Relaxed structures: MgB2GeO6

In MgB2GeO6, every Mg atom was replaced by Ca, Cd or Ba. Each began in the structure of MgB2GeO6, and the atoms and the lattice relaxed within its symmetry.

CdB2GeO6 (R-3), held on the lattice of MgB2GeO6, relaxed in r2SCAN (our DFT code):
{"group": "R-3", "cell": {"a": 4.573, "c": 14.403}, "sites": [["B", "6c", 0, 0, 0.2384], ["Cd", "3a", 0, 0, 0], ["Ge", "3b", 0, 0, 0.5], ["O", "18f", 0.0189, 0.6251, 0.908]]}

CdB2GeO6 (R-3), held on the lattice of MgB2GeO6, relaxed in PBEsol (VASP):
{"group": "R-3", "cell": {"a": 4.588, "c": 14.376}, "sites": [["B", "6c", 0, 0, 0.2382], ["Cd", "3a", 0, 0, 0], ["Ge", "3b", 0, 0, 0.5], ["O", "18f", 0.019, 0.6262, 0.9081]]}
